Relaxed surfaces of FePO4 (I41/amd)

Miller indices refer to the conventional cell with roughly a = 6.3 Å, c = 5.8 Å. A slab's termination, or an adsorbate's site, needn't be the most stable one. Unless it was free, the lattice is the bulk crystal's, which may come from another functional.

A (101) slab (6 Fe, 24 O and 6 P atoms), relaxed in r2SCAN+U:
36
Lattice="5.3588 0 0 -1.5421 5.1322 0 0 0 25.8983" pbc="T T F"
O 0.329 1.748 6.736
O 3.177 2.039 6.776
O -0.672 4.069 6.776
Fe 1.808 0.648 7.043
P 4.518 2.618 7.244
O 1.794 4.644 7.74
O 4.585 2.568 8.815
O 1.799 0.655 9.222
P 1.518 4.849 9.196
O 4.279 0.245 10.013
O 1.362 3.53 10.013
Fe 0.292 1.775 10.211
Fe 2.821 3.88 11.451
O 0.5 0.16 11.814
O 1.899 2.041 11.814
O 4.531 2.608 11.791
O 1.414 4.926 12.393
P 1.724 0.711 12.538
P 4.447 2.671 13.348
O 3.215 3.587 13.493
O 1.639 0.774 14.095
O 4.272 1.34 14.072
O 0.312 3.221 14.072
Fe 1.808 4.634 14.435
Fe 0.52 1.606 15.675
O 1.892 3.136 15.873
O 3.266 4.984 15.873
O 4.372 2.727 16.665
P 3.11 3.665 16.69
O 1.586 0.813 17.071
O 2.834 3.87 18.146
P 1.652 0.764 18.642
Fe 4.363 2.734 18.844
O 2.994 1.343 19.11
O 0.483 1.633 19.15
O -0.058 4.444 19.11

A (100) slab (8 Fe, 32 O and 8 P atoms), relaxed in r2SCAN+U:
48
Lattice="5.7493 0 0 0 6.3959 0 0 0 26.0896" pbc="T T F"
O 0.346 1.599 7.077
O 5.403 4.797 7.077
O 4.001 0.436 8.139
O 4.001 2.762 8.139
O 1.748 3.634 8.14
O 1.748 5.96 8.14
P 5.023 1.599 8.155
P 0.726 4.797 8.155
Fe 2.013 1.599 8.325
Fe 3.736 4.797 8.325
O 0.205 1.599 9.426
O 5.543 4.797 9.426
O 2.586 1.599 10.275
O 3.163 4.797 10.276
O 4.574 0.42 11.443
Fe 0.692 1.599 11.443
P 3.585 1.599 11.448
O 4.574 2.778 11.443
O 1.175 3.618 11.443
P 2.164 4.797 11.449
Fe 5.057 4.797 11.443
O 1.175 5.976 11.443
O 2.607 1.599 12.632
O 3.142 4.797 12.632
O 0.268 1.599 13.457
O 5.481 4.797 13.458
O 4.049 0.42 14.647
Fe 2.182 1.599 14.646
P 5.038 1.599 14.641
O 4.049 2.778 14.647
O 1.7 3.618 14.647
P 0.711 4.797 14.641
Fe 3.567 4.797 14.646
O 1.7 5.976 14.647
O 0.288 1.599 15.814
O 5.461 4.797 15.814
O 2.669 1.599 16.663
O 3.08 4.797 16.663
Fe 0.861 1.599 17.765
Fe 4.888 4.797 17.765
O 4.623 0.436 17.95
P 3.6 1.599 17.935
O 4.623 2.762 17.95
P 2.148 4.797 17.935
O 1.126 3.634 17.95
O 1.126 5.96 17.95
O 2.529 1.599 19.012
O 3.22 4.797 19.012

A (310) slab (12 Fe, 48 O and 12 P atoms), relaxed in r2SCAN+U:
72
Lattice="5.7493 0 0 -2.8747 10.1128 0 0 0 27.4989" pbc="T T F"
O 2.181 9.435 7.185
O 1.687 0.402 7.575
O 3.029 6.168 8.047
P -2.339 9.627 8.1
Fe 0.433 9.444 8.24
O -1.388 8.377 8.382
O 0.902 7.53 8.723
P 2.001 6.486 9.111
O 2.482 3.089 9.153
Fe -1.049 6.582 9.265
O 2.707 10.051 9.399
O 1.07 5.346 9.537
O -1.26 4.66 9.711
O 3.034 0.093 10.029
P 3.564 3.513 10.136
Fe 0.848 3.541 10.326
O 2.951 6.961 10.28
O 4.648 2.437 10.43
O 1.153 1.626 10.948
O -0.376 7.198 11.149
P 2.139 0.48 11.218
Fe 5.057 0.536 11.199
O 2.668 3.896 11.369
O -1.706 9.491 11.661
O 1.646 8.694 11.819
O 0.226 4.197 12.125
P 0.667 7.581 12.228
Fe 3.51 7.586 12.239
O 3.197 0.879 12.265
O 1.671 6.461 12.581
O 4.003 5.672 12.932
O -0.297 1.145 13.152
P -0.736 4.556 13.266
Fe 2.157 4.566 13.278
O -0.261 7.952 13.388
O 4.04 3.437 13.668
O 1.697 2.634 13.842
O 3.123 8.231 14.122
P 0.723 1.515 14.243
Fe 3.58 1.505 14.23
O 0.283 4.927 14.359
O 1.734 0.398 14.577
O 1.191 9.723 14.928
O 2.54 5.192 15.244
Fe -0.648 8.598 15.269
P 2.195 8.603 15.281
O -0.238 1.874 15.385
O 1.215 7.489 15.691
O -1.181 6.693 15.85
O 3.069 2.175 16.141
Fe 0.68 5.536 16.31
P 3.598 5.59 16.292
O -2.512 8.986 16.361
O -1.166 4.445 16.563
O 1.09 3.636 17.078
Fe 4.89 2.529 17.183
O -0.09 9.224 17.229
P 2.173 2.559 17.373
O 2.702 5.978 17.48
O 1.246 1.412 17.799
O 4.667 0.724 17.975
O 0.156 6.133 18.113
Fe -1.841 9.602 18.243
O 3.254 2.981 18.357
P 0.859 9.698 18.398
O 1.956 8.652 18.786
O -1.502 7.807 19.126
Fe 2.425 6.739 19.269
P -0.55 6.558 19.41
O -0.169 10.016 19.462
O 4.047 5.67 19.934
O 0.677 6.751 20.326

A (301) slab (12 Fe, 48 O and 12 P atoms), relaxed in r2SCAN+U:
72
Lattice="6.3959 0 0 -3.1979 9.1978 0 0 0 26.532" pbc="T T F"
O 1.599 4.659 7.032
O 4.797 4.243 7.292
O -0.352 6.488 7.58
O 3.55 6.488 7.58
Fe 1.599 6.526 7.781
P -1.599 5.663 7.901
P 1.599 4.04 8.41
O 0.424 3.098 8.726
O 2.774 3.098 8.726
Fe 4.797 3.156 8.986
O 1.599 8.01 9.105
O -1.599 8.651 9.127
O 1.599 5.316 9.339
O -1.599 5.162 9.432
O 3.617 1.059 9.574
O 5.977 1.059 9.574
Fe 1.599 1.434 9.662
P 4.797 0.146 9.885
P -1.599 8.075 10.528
O -0.422 7.125 10.865
O 3.62 7.125 10.865
O 4.797 3.221 11.029
Fe 1.599 6.698 11.077
O 1.599 2.722 11.207
O 1.599 0.184 11.38
O 1.599 8.818 11.355
Fe -1.599 5.409 11.495
O 0.422 4.964 11.73
O 2.776 4.964 11.73
P 1.599 4.014 12.014
P 4.797 2.668 12.467
O -0.423 1.716 12.778
O 3.621 1.716 12.778
Fe 1.599 1.298 13.111
O 1.599 7.052 13.079
O 4.797 3.974 13.269
O -1.599 6.512 13.26
Fe 1.599 9.189 13.417
O 1.599 3.435 13.451
O -2.775 8.771 13.751
O -0.423 8.771 13.751
P -1.599 7.818 14.062
P 1.599 6.472 14.515
O 0.422 5.523 14.799
O 2.776 5.523 14.799
Fe -1.599 5.078 15.034
O 4.797 1.105 15.149
O 1.599 1.668 15.174
O 1.599 7.765 15.323
Fe 1.599 3.788 15.453
O -1.599 7.266 15.501
O -0.422 3.361 15.664
O 3.62 3.361 15.664
P 4.797 2.411 16.002
P 1.599 1.143 16.644
Fe 1.599 9.053 16.867
O 0.419 0.229 16.955
O 2.779 0.229 16.955
O -1.599 5.324 17.098
O 1.599 5.17 17.191
O 4.797 1.835 17.402
O 1.599 2.477 17.425
Fe -1.599 7.331 17.543
O 0.424 7.388 17.803
O 2.773 7.388 17.803
P 1.599 6.447 18.118
P -1.599 4.824 18.629
Fe 1.599 3.961 18.748
O -0.352 3.999 18.95
O 3.55 3.999 18.95
O -1.599 6.244 19.237
O 1.599 5.828 19.497
